Relaxed structures from a DFT study of interstitial H near the interface of amorphous Al2O3 on amorphous InGaZnO4

They can include metastable forms and reference structures, such as a clean host or a free molecule. Learned potentials proposed many of the starting structures, and made any amorphous part.

A periodic cell (Al52Ga20HIn20O158Zn20, net moment 1 μB), relaxed in r2SCAN:
271
Lattice="11 0 0 0 11 0 0 0 25.6374" pbc="T T T"
O 7.587 9.49 0.222
O 0.289 9.921 0.248
Ga 8.308 3.783 0.34
In 2.591 3.949 0.494
Zn 6.946 0.257 0.675
Zn 3.567 0.539 0.673
O 5.72 7.203 0.67
Ga 5.703 5.313 1.085
O 8.972 5.356 1.126
In 3.587 7.52 1.076
O 1.4 7.723 1.134
In 9.42 9.093 1.061
O 5.857 3.234 1.178
In 10.96 6.15 1.182
O 3.848 5.394 1.309
O 3.096 2.202 1.639
O 9.098 2.68 1.618
Zn 0.003 2.895 1.65
O 3.356 9.812 1.589
O 0.419 0.973 1.749
Zn 1.479 9.642 1.849
O 0.943 4.475 2.185
O 5.829 0.287 2.344
O 9.656 7.557 2.548
O 8.811 10.602 2.473
Ga 5.811 2.118 2.575
O 6.397 5.555 2.876
Zn 8.457 5.83 2.987
Ga 10.384 0.303 3.1
O 4.301 7.698 3.091
Ga 2.851 2.023 3.436
Zn 8.862 2.877 3.52
O 0.418 9.731 3.507
In 4.288 9.878 3.483
O 1.058 6.717 3.712
O 7.172 2.082 3.825
O 4.603 2.679 3.892
Zn 4.995 4.69 3.986
Ga 1.344 4.872 3.978
Ga 10.747 7.988 3.986
O 2.918 0.355 4.146
In 7.392 10.918 4.136
O 9.362 4.548 4.275
Zn 2.88 7.118 4.276
In 6.036 7.319 4.298
O 1.638 3.001 4.364
O 10.112 1.465 4.499
O 6.042 9.383 4.452
O 3.21 5.186 4.57
O 7.935 6.888 5.005
Zn 1.621 10.195 5.044
O 2.969 8.832 5.134
Ga 5.712 2.413 5.511
O 6.175 4.22 5.54
O 8.774 10.059 5.492
Zn 0.12 2.952 5.663
O 10.659 8.12 5.786
O 6.583 0.882 5.942
O 0.851 4.903 5.901
In 8.279 4.98 5.978
O 5.061 6.819 6.127
In 2.79 4.04 6.386
In 9.773 0.543 6.506
O 4.136 2.321 6.589
In 8.669 8.234 6.607
Zn 0.284 6.524 6.746
O 0.831 10.743 6.732
In 3.877 8.284 6.944
O 9.713 2.63 7.032
Zn 2.73 0.924 7.109
O 1.487 2.52 7.178
O 4.138 10.389 7.315
Zn 5.645 5.384 7.375
O 9.401 6.292 7.397
O 1.742 7.669 7.612
In 6.345 10.815 7.674
O 7.422 4.426 7.806
O 7.028 8.802 7.798
Ga 0.805 9.28 7.891
O 3.991 4.504 8.035
O 8.425 0.406 8.156
In 8.076 2.548 8.521
O 6.064 1.873 8.645
Ga 4.398 2.707 8.557
O 10.107 9.032 8.613
In 0.237 3.042 8.801
Zn 8.53 5.509 9.037
O 3.316 1.162 9.117
O 4.186 8.314 9.053
Ga 3.862 10.209 9.224
O 5.922 6.104 9.263
O 1.941 9.753 9.344
O 10.935 1.101 9.519
Zn 2.243 7.587 9.58
O 9.434 3.804 9.652
In 6.3 8.138 9.659
O 5.685 10.383 9.814
O 1.686 3.89 10.007
In 9.343 10.929 10.013
Zn 1.632 0.509 10.107
Ga 9.981 7.894 10.131
O 8.31 7.063 10.228
Ga 4.685 5.275 10.326
O 4.53 3.409 10.382
O 0.478 6.908 10.374
Zn 6.095 1.263 10.553
O 8.047 1.511 10.585
O 3.194 6.393 10.758
Ga 2.873 2.997 11.191
O 9.755 9.359 11.299
In 1.193 5.311 11.6
O 2.172 1.387 11.69
In 9.187 2.842 11.724
O 3.387 9.349 11.806
O 5.899 8.47 11.948
O 5.434 5.915 12.006
Zn 7.526 6.272 11.968
Ga 4.224 7.496 11.959
O 5.203 1.213 12.231
O 10.962 3.651 12.263
O 8.122 4.53 12.39
Zn 5.004 10.315 12.372
O 2.829 4.221 12.538
O 10.107 1.04 12.736
Ga 0.928 1.254 13.023
Ga 9.799 8.937 13.104
O 8.307 7.744 13.21
Ga 2.292 9.107 13.304
Zn 4.35 4.888 13.419
O 0.548 8.268 13.408
O 3.262 7.346 13.494
O 0.571 5.604 13.636
Ga 5.922 2.03 13.675
O 7.778 2.171 13.742
Ga 6.694 8.428 13.756
O 1.536 10.741 13.888
O 5.872 3.835 14.012
Al 7.752 4.049 14.046
O 6.251 10.182 14.047
Al 0.064 3.979 14.056
O 0.978 2.486 14.338
Al 0.648 6.977 14.642
O 9.496 9.929 14.601
In 9.31 1.064 14.769
O 9.436 3.773 14.836
O 7.478 5.572 15.024
O 3.126 9.23 15.09
O 5.742 7.597 15.207
O 4.132 5.69 15.334
Al 3.653 7.503 15.312
O 5.314 1.442 15.363
O 10.214 7.233 15.617
Al 1.956 10.437 15.625
O 1.982 6.772 15.732
Al 6.183 10.921 15.651
O 3.076 3.396 15.825
Al 5.836 5.674 15.807
Al 8.646 6.487 16.046
Al 1.415 2.513 16.078
O 0.669 4.258 16.071
Al 2.457 5.046 16.077
Al 9.84 8.972 16.074
O 7.824 0.308 16.202
O 2.255 0.99 16.305
Al 4.6 2.752 16.404
O 8.188 8.242 16.352
O 0.488 9.661 16.359
O 10.538 1.862 16.483
Al 9.823 3.566 16.662
O 5.752 4.09 16.765
O 5.533 9.743 16.777
Al 6.511 8.208 16.915
O 8.076 2.797 17.242
O 8.931 5.134 17.186
O 3.968 7.656 17.285
O 6.657 6.377 17.351
Al 7.282 4.314 17.621
O 2.744 10.162 17.704
Al 7.893 1.137 17.759
Al 4.202 9.303 17.843
O 4.3 1.929 17.923
O 2.525 5.205 17.851
Al 2.642 1.049 18.14
O 1.546 2.578 18.056
Al 1.006 9.58 18.069
Al 2.743 6.869 18.331
O 10.319 3.508 18.497
O 10.195 9.084 18.524
O 6.479 0.521 18.632
Al 10.888 1.782 18.619
Al 1.159 4.3 18.641
O 1.384 7.943 18.555
O 9.324 0.786 18.737
O 6.725 8.489 18.697
O 0.869 0.201 18.823
O 0.122 5.743 18.884
Al 7.204 6.784 19.134
Al 9.458 5.045 19.208
O 7.472 4.739 19.331
O 8.944 6.836 19.313
Al 10.702 7.433 19.258
Al 5.116 1.515 19.471
O 4.548 9.34 19.631
Al 9.49 10.272 19.64
Al 6.376 9.96 19.779
O 3.33 0.896 19.889
O 3.456 6.736 19.949
O 5.948 6.392 20.338
H 8.059 1.476 20.434
O 0.442 1.921 20.437
O 1.873 4.245 20.352
O 5.954 2.824 20.456
O 8.002 10.093 20.48
Al 0.975 0.208 20.711
Al 4.84 7.763 20.742
Al 6.153 4.637 20.793
O 2.066 9.765 20.85
O 5.566 0.347 20.865
O 9.773 4.726 20.942
Al 3.76 10.479 20.942
O 0.108 7.49 20.99
Al 2.946 5.476 21.068
O 10.44 10.381 21.079
Al 1.287 3 21.482
O 6.189 8.773 21.47
O 4.379 4.591 21.653
Al 6.634 1.665 21.8
Al 0.056 5.799 21.802
Al 1.664 8.182 21.772
O 3.608 8.241 22.009
Al 7.591 9.606 22.13
O 1.816 6.285 22.159
O 8.285 2.413 22.324
O 7.192 4.884 22.306
Al 8.89 4.249 22.417
O 1 0.482 22.529
O 2.691 2.465 22.503
O 0.419 3.974 22.646
O 3.871 10.938 22.755
Al 4.155 3.363 22.912
Al 10.61 10.255 22.872
O 6.999 0.107 22.979
O 9.064 9.091 22.996
O 5.625 2.391 23.119
O 9.782 5.957 23.084
Al 2.473 0.859 23.305
O 0.766 8.868 23.276
O 5.029 6.459 23.627
Al 4.153 7.931 23.637
Al 6.58 5.774 23.72
Al 5.364 10.85 23.726
Al 9.284 7.479 23.772
Al 8.743 1.767 23.92
O 10.018 0.551 24.204
O 7.587 7.178 24.2
O 9.336 3.58 24.264
Al 0.124 3.945 24.35
O 5.371 9.144 24.251
O 4.077 3.479 24.681
O 2.836 8.067 24.768
O 2.16 0.533 24.966
Al 5.73 2.652 25.021
Al 1.052 8.405 25.016
O 6.707 4.622 25.106
O 5.21 0.819 25.224
O 7.514 1.961 25.198
O 1.012 5.167 25.224
O 10.275 7.671 25.235
Al 6.564 8.237 25.206
O 0.618 2.586 25.357
Al 0.461 0.751 25.516

A periodic cell (Al52Ga20HIn20O158Zn20, net moment 1 μB), relaxed in r2SCAN:
271
Lattice="11 0 0 0 11 0 0 0 25.6374" pbc="T T T"
O 7.581 9.485 0.216
O 0.289 9.917 0.222
Ga 8.285 3.762 0.333
In 2.559 3.956 0.519
O 5.686 7.17 0.628
Zn 7.004 0.268 0.738
Zn 3.574 0.549 0.732
Ga 5.684 5.295 1.091
O 8.953 5.343 1.091
In 3.568 7.516 1.1
O 1.386 7.724 1.139
In 9.418 9.093 1.06
O 5.859 3.237 1.182
In 10.942 6.147 1.207
O 3.831 5.389 1.326
O 9.083 2.67 1.61
O 3.344 9.804 1.599
O 0.401 0.967 1.743
O 3.089 2.219 1.66
Zn 10.985 2.892 1.663
Zn 1.463 9.653 1.848
O 0.932 4.472 2.184
O 5.81 0.3 2.351
O 8.767 10.633 2.422
O 9.636 7.551 2.539
Ga 5.785 2.13 2.588
O 6.386 5.559 2.863
Zn 8.431 5.827 2.963
Ga 10.345 0.305 3.087
O 4.29 7.696 3.099
Ga 2.833 2.039 3.457
Zn 8.851 2.888 3.52
O 0.379 9.733 3.488
In 4.261 9.879 3.505
O 1.04 6.721 3.697
O 7.155 2.105 3.823
O 4.584 2.698 3.902
Zn 4.972 4.714 3.983
Ga 1.321 4.879 3.986
Ga 10.722 7.985 3.986
In 7.363 10.935 4.136
O 2.894 0.366 4.154
O 9.366 4.569 4.245
Zn 2.861 7.125 4.29
In 6.029 7.33 4.308
O 1.603 3.013 4.356
O 10.089 1.477 4.474
O 6.02 9.395 4.464
O 3.188 5.196 4.58
O 7.933 6.902 4.994
Zn 1.585 10.199 5.032
O 2.946 8.846 5.133
O 8.77 10.065 5.447
Ga 5.705 2.444 5.511
O 6.162 4.252 5.527
Zn 0.117 2.961 5.662
O 10.659 8.139 5.785
O 6.56 0.902 5.937
O 0.838 4.923 5.91
In 8.285 4.995 5.958
O 5.037 6.834 6.128
In 2.782 4.093 6.42
In 9.764 0.548 6.474
O 4.128 2.366 6.6
In 8.655 8.255 6.589
O 0.828 10.771 6.729
Zn 0.272 6.543 6.757
In 3.863 8.305 6.949
O 9.71 2.642 7.012
Zn 2.719 0.946 7.098
O 1.491 2.544 7.173
O 4.12 10.415 7.331
Zn 5.647 5.402 7.352
O 9.386 6.315 7.394
O 1.738 7.685 7.618
In 6.322 10.834 7.669
O 7.405 4.428 7.782
O 7.006 8.83 7.784
Ga 0.802 9.3 7.875
O 8.415 0.414 8.126
O 3.999 4.538 8.084
In 8.065 2.549 8.472
Ga 4.397 2.715 8.549
O 6.053 1.868 8.634
O 10.098 9.043 8.589
In 0.236 3.063 8.781
Zn 8.488 5.526 9.007
O 3.295 1.195 9.14
O 4.171 8.333 9.07
Ga 3.841 10.234 9.236
O 5.933 6.126 9.253
O 1.922 9.775 9.352
O 10.905 1.149 9.561
O 9.417 3.826 9.61
Zn 2.234 7.625 9.586
In 6.296 8.164 9.642
O 5.646 10.405 9.871
O 1.722 3.866 9.996
In 9.328 10.916 9.977
Zn 1.599 0.533 10.112
Ga 9.979 7.874 10.074
O 8.301 7.066 10.218
Ga 4.666 5.279 10.259
O 4.573 3.403 10.386
O 0.484 6.909 10.379
Zn 6.08 1.307 10.555
O 8.033 1.511 10.572
O 3.182 6.395 10.761
Ga 2.913 2.961 11.164
O 9.763 9.329 11.266
In 9.178 2.897 11.604
In 1.276 5.318 11.561
O 2.202 1.368 11.719
O 3.379 9.352 11.823
Zn 7.479 6.261 11.913
O 5.418 5.912 11.978
Ga 4.22 7.496 11.964
O 5.889 8.473 11.993
O 10.959 3.687 12.168
O 5.219 1.218 12.265
Zn 5.04 10.316 12.306
O 8.12 4.538 12.385
O 2.854 4.168 12.534
O 10.161 1.092 12.629
Ga 0.964 1.275 13.044
Ga 9.803 8.793 13.016
O 8.28 7.673 13.217
Ga 2.293 9.123 13.312
Zn 4.38 4.868 13.375
O 0.577 8.218 13.38
O 3.273 7.363 13.519
Ga 5.926 2.03 13.708
O 0.727 5.528 13.681
O 7.788 2.204 13.761
Ga 6.688 8.427 13.771
Al 0.012 3.97 13.903
O 1.476 10.738 13.928
O 5.877 3.833 14.036
Al 7.757 4.074 14.045
O 6.275 10.185 14.092
O 0.908 2.523 14.396
In 9.267 0.933 14.511
O 9.505 9.848 14.471
Al 0.7 6.944 14.62
O 9.481 3.957 14.81
O 7.441 5.563 15.062
O 3.075 9.232 15.129
O 4.126 5.693 15.33
Al 3.655 7.516 15.326
O 5.735 7.614 15.257
O 5.357 1.444 15.421
O 10.222 7.21 15.528
Al 1.884 10.415 15.662
Al 6.217 10.917 15.701
Al 5.811 5.687 15.842
O 1.982 6.765 15.774
O 3.102 3.385 15.869
Al 8.674 6.464 16.001
Al 9.821 8.941 15.956
O 7.905 0.212 16.142
Al 1.494 2.553 16.099
Al 2.525 5.065 16.103
O 2.163 0.972 16.343
O 10.163 1.764 16.368
O 0.683 4.194 16.363
O 8.21 8.212 16.357
O 0.398 9.669 16.415
Al 4.631 2.729 16.472
Al 9.828 3.64 16.617
O 5.699 4.114 16.828
O 5.551 9.765 16.852
Al 6.532 8.206 16.954
O 8.041 2.897 17.106
O 8.948 5.186 17.212
Al 8.627 1.296 17.278
O 3.961 7.666 17.299
O 6.636 6.371 17.397
Al 7.267 4.366 17.615
O 2.694 10.143 17.733
O 2.584 5.212 17.874
Al 4.175 9.309 17.857
O 4.266 1.854 17.962
O 1.503 2.523 18.117
Al 0.937 9.57 18.138
Al 2.588 0.996 18.195
Al 2.739 6.883 18.348
O 10.259 3.454 18.507
Al 1.132 4.321 18.516
O 1.354 7.923 18.562
O 6.508 0.515 18.691
O 6.774 8.479 18.734
O 10.189 9.092 18.677
O 9.341 0.851 18.817
O 0.854 0.203 18.911
Al 10.931 1.831 18.891
O 0.093 5.726 18.868
H 7.249 0.882 19.199
Al 9.448 5.018 19.242
Al 7.208 6.764 19.17
O 7.473 4.703 19.341
Al 10.68 7.412 19.306
O 8.935 6.804 19.396
Al 5.036 1.49 19.547
O 4.548 9.316 19.642
Al 9.469 10.31 19.719
Al 6.358 9.871 19.86
O 3.294 0.843 19.954
O 3.455 6.749 19.964
O 1.855 4.245 20.307
O 5.941 6.354 20.349
O 5.979 2.756 20.472
O 7.964 10.226 20.548
O 0.454 1.902 20.595
Al 0.988 0.166 20.808
Al 6.148 4.59 20.791
Al 4.843 7.719 20.772
O 5.544 0.314 20.904
O 2.037 9.705 20.86
O 9.79 4.66 20.965
Al 2.942 5.453 21.035
O 0.109 7.436 21.024
Al 3.737 10.392 21.015
O 10.418 10.406 21.154
O 6.232 8.739 21.448
Al 1.341 3.048 21.511
O 4.365 4.538 21.609
Al 0.069 5.759 21.846
Al 1.651 8.143 21.8
Al 6.58 1.629 21.872
O 3.64 8.302 22.016
O 1.861 6.278 22.163
Al 7.587 9.614 22.179
O 8.251 2.32 22.267
O 7.179 4.843 22.298
Al 8.855 4.188 22.405
O 2.704 2.453 22.521
O 1.04 0.4 22.607
O 0.499 4.025 22.673
O 3.87 10.925 22.804
Al 4.143 3.386 22.944
Al 10.605 10.228 22.936
O 6.954 0.086 23.031
O 9.053 9.071 23.02
O 5.604 2.409 23.149
O 9.774 5.932 23.095
O 0.748 8.813 23.29
Al 2.492 0.865 23.362
O 5.017 6.425 23.522
Al 4.147 7.898 23.647
Al 6.57 5.755 23.708
Al 9.275 7.45 23.786
Al 5.34 10.817 23.804
Al 8.725 1.744 23.898
O 10 0.538 24.207
O 9.322 3.547 24.193
O 7.569 7.16 24.192
O 5.367 9.103 24.258
Al 0.101 3.962 24.357
O 4.055 3.493 24.704
O 2.829 8.029 24.768
O 2.171 0.567 25.019
Al 5.715 2.652 25.042
Al 1.044 8.374 25.031
O 6.684 4.601 25.086
O 7.51 1.96 25.191
O 0.986 5.18 25.235
O 10.259 7.658 25.247
Al 6.569 8.221 25.221
O 5.204 0.822 25.26
O 0.582 2.592 25.352
Al 0.456 0.756 25.526

A periodic cell (Al52Ga20HIn20O158Zn20, net moment 1 μB), relaxed in r2SCAN:
271
Lattice="11 0 0 0 11 0 0 0 25.6374" pbc="T T T"
O 7.574 9.488 0.202
O 0.283 9.916 0.215
Ga 8.27 3.773 0.336
In 2.549 3.952 0.515
O 5.663 7.167 0.603
Zn 7.005 0.27 0.74
Zn 3.557 0.543 0.718
Ga 5.672 5.296 1.087
O 8.937 5.352 1.091
In 3.55 7.511 1.107
O 1.369 7.723 1.138
In 9.41 9.091 1.056
O 5.856 3.234 1.173
In 10.931 6.143 1.204
O 3.82 5.385 1.321
O 9.076 2.674 1.598
O 3.332 9.801 1.591
O 0.397 0.963 1.73
O 3.078 2.21 1.65
Zn 10.979 2.887 1.655
Zn 1.453 9.649 1.849
O 0.925 4.47 2.178
O 5.802 0.298 2.341
O 8.76 10.638 2.407
O 9.631 7.553 2.536
Ga 5.78 2.128 2.583
O 6.376 5.561 2.855
Zn 8.424 5.833 2.97
Ga 10.341 0.305 3.077
O 4.283 7.695 3.096
Ga 2.828 2.038 3.452
Zn 8.848 2.889 3.514
O 0.372 9.734 3.488
In 4.253 9.879 3.499
O 1.036 6.72 3.693
O 7.154 2.101 3.811
O 4.579 2.697 3.894
Zn 4.971 4.712 3.986
Ga 1.317 4.878 3.984
Ga 10.718 7.984 3.984
O 2.884 0.363 4.144
In 7.357 10.934 4.13
O 9.365 4.569 4.239
O 1.595 3.012 4.349
Zn 2.856 7.123 4.295
In 6.023 7.328 4.307
O 10.085 1.478 4.462
O 6.015 9.393 4.452
O 3.185 5.194 4.576
O 7.93 6.896 4.985
Zn 1.579 10.201 5.036
O 2.942 8.847 5.129
O 8.766 10.062 5.438
Ga 5.7 2.443 5.509
O 6.167 4.247 5.522
Zn 0.119 2.964 5.667
O 10.655 8.141 5.783
O 6.554 0.899 5.928
O 0.839 4.927 5.909
In 8.29 4.989 5.96
O 5.037 6.836 6.129
In 2.78 4.097 6.425
In 9.757 0.553 6.459
O 4.125 2.366 6.595
In 8.649 8.25 6.581
O 0.819 10.772 6.732
Zn 0.274 6.549 6.761
In 3.863 8.312 6.946
O 9.705 2.646 7.005
Zn 2.719 0.952 7.102
O 1.487 2.547 7.177
O 4.123 10.421 7.324
Zn 5.654 5.41 7.36
O 9.386 6.318 7.391
O 1.737 7.696 7.618
In 6.327 10.838 7.667
O 7.409 4.436 7.784
O 7.016 8.834 7.788
Ga 0.801 9.308 7.889
O 8.418 0.422 8.115
O 4.009 4.54 8.072
In 8.073 2.556 8.481
Ga 4.405 2.723 8.548
O 6.062 1.873 8.631
O 10.104 9.059 8.624
In 0.237 3.068 8.794
Zn 8.501 5.531 9.014
O 3.302 1.202 9.134
O 4.181 8.343 9.061
Ga 3.85 10.244 9.232
O 5.947 6.13 9.261
O 1.933 9.787 9.353
O 10.904 1.163 9.599
O 9.416 3.823 9.617
Zn 2.256 7.636 9.585
In 6.304 8.168 9.649
O 5.655 10.411 9.863
O 1.739 3.885 9.976
In 9.332 10.903 9.957
Zn 1.606 0.539 10.118
Ga 9.992 7.894 10.121
O 8.32 7.069 10.235
Ga 4.694 5.282 10.287
O 4.585 3.407 10.383
O 0.507 6.936 10.381
Zn 6.094 1.31 10.554
O 8.049 1.497 10.576
O 3.209 6.408 10.756
Ga 2.915 2.977 11.155
O 9.77 9.357 11.301
In 1.291 5.341 11.547
In 9.198 2.861 11.634
O 2.212 1.383 11.714
O 3.398 9.353 11.825
Zn 7.519 6.254 11.931
O 5.441 5.915 11.996
Ga 4.237 7.498 11.97
O 5.908 8.472 11.981
O 10.97 3.716 12.13
O 5.253 1.222 12.27
Zn 5.052 10.322 12.31
O 8.134 4.52 12.392
O 2.869 4.199 12.509
O 10.169 1.133 12.747
Ga 0.989 1.294 13.059
Ga 9.812 8.873 13.072
O 8.311 7.697 13.238
Ga 2.313 9.128 13.316
Zn 4.384 4.863 13.389
O 0.584 8.259 13.408
O 3.283 7.362 13.519
Ga 5.96 2.035 13.714
O 0.716 5.568 13.656
O 7.817 2.199 13.821
Ga 6.699 8.413 13.765
Al 0.041 3.991 13.865
O 1.522 10.754 13.924
O 5.895 3.841 14.04
Al 7.79 4.061 14.058
O 6.263 10.161 14.084
O 1.008 2.599 14.344
O 9.505 9.902 14.55
Al 0.711 6.962 14.629
In 9.35 1.027 14.702
O 9.527 3.948 14.803
O 7.469 5.555 15.069
O 3.113 9.23 15.136
O 4.134 5.679 15.335
Al 3.663 7.5 15.328
O 5.747 7.61 15.259
O 5.348 1.43 15.407
O 10.241 7.229 15.552
Al 1.922 10.421 15.652
Al 6.208 10.903 15.669
Al 5.822 5.649 15.826
O 1.998 6.763 15.777
O 3.079 3.371 15.881
Al 8.7 6.469 16.001
Al 9.841 8.952 16.01
Al 1.399 2.513 16.107
Al 2.506 5.041 16.119
O 7.869 0.271 16.183
O 2.212 0.972 16.334
O 10.486 1.869 16.392
Al 4.603 2.719 16.446
O 0.72 4.25 16.396
O 8.216 8.208 16.378
O 0.452 9.656 16.404
Al 9.879 3.628 16.624
O 5.731 4.067 16.808
Al 6.531 8.181 16.947
O 5.594 9.79 16.901
O 8.138 2.909 17.028
O 8.972 5.193 17.212
O 3.988 7.658 17.309
O 6.631 6.343 17.389
Al 8.142 1.28 17.564
Al 7.303 4.361 17.576
O 2.73 10.143 17.754
O 4.289 1.834 17.946
O 2.614 5.206 17.892
Al 4.197 9.295 17.866
O 1.532 2.521 18.122
Al 0.974 9.557 18.12
Al 2.603 1.002 18.175
Al 2.757 6.872 18.357
O 10.274 3.469 18.512
Al 1.138 4.313 18.498
O 6.716 0.981 18.643
O 1.376 7.919 18.574
O 10.191 9.07 18.619
O 6.758 8.437 18.739
O 9.346 0.817 18.76
Al 10.913 1.804 18.755
O 0.855 0.184 18.877
O 0.11 5.73 18.878
Al 9.465 5.013 19.224
Al 7.203 6.708 19.155
O 7.461 4.676 19.319
Al 10.683 7.407 19.291
H 7.251 0.898 19.447
O 8.929 6.794 19.386
Al 5.035 1.543 19.533
O 4.534 9.247 19.671
Al 9.472 10.288 19.669
O 3.305 0.851 19.948
O 3.44 6.721 19.992
Al 6.325 9.683 19.964
O 1.832 4.228 20.306
O 5.937 6.335 20.35
O 0.414 1.89 20.523
O 5.93 2.772 20.535
O 7.948 10.17 20.493
O 5.617 0.271 20.738
Al 0.95 0.173 20.761
Al 6.131 4.587 20.806
Al 4.803 7.644 20.833
O 2.007 9.705 20.836
O 9.769 4.67 20.956
Al 2.903 5.424 21.045
O 0.085 7.447 21.018
Al 3.696 10.377 20.965
O 10.39 10.392 21.128
Al 1.289 3.017 21.477
O 6.233 8.683 21.503
O 4.343 4.547 21.628
Al 0.047 5.759 21.826
Al 1.628 8.141 21.791
Al 6.58 1.638 21.88
O 3.603 8.306 22.029
O 1.826 6.271 22.162
Al 7.603 9.609 22.178
O 8.247 2.318 22.271
O 7.171 4.838 22.303
Al 8.856 4.202 22.406
O 2.676 2.455 22.501
O 1.026 0.41 22.562
O 0.458 3.998 22.655
O 3.892 10.95 22.732
Al 4.12 3.372 22.937
Al 10.606 10.234 22.914
O 6.915 0.075 22.975
O 9.056 9.075 23.019
O 9.757 5.932 23.087
O 5.58 2.386 23.151
Al 2.485 0.858 23.316
O 0.745 8.825 23.284
O 5.021 6.455 23.467
Al 6.56 5.763 23.703
Al 4.128 7.906 23.656
Al 9.267 7.448 23.784
Al 5.322 10.822 23.792
Al 8.742 1.768 23.906
O 10.004 0.543 24.191
O 9.315 3.555 24.202
O 7.558 7.17 24.186
Al 0.101 3.953 24.348
O 5.342 9.115 24.261
O 4.044 3.492 24.697
O 2.812 8.02 24.773
O 2.171 0.548 24.976
Al 5.7 2.644 25.038
Al 1.031 8.376 25.028
O 6.67 4.609 25.08
O 7.5 1.951 25.177
O 0.977 5.175 25.227
O 10.252 7.657 25.239
Al 6.554 8.229 25.214
O 5.189 0.817 25.25
O 0.586 2.584 25.342
Al 0.461 0.75 25.513
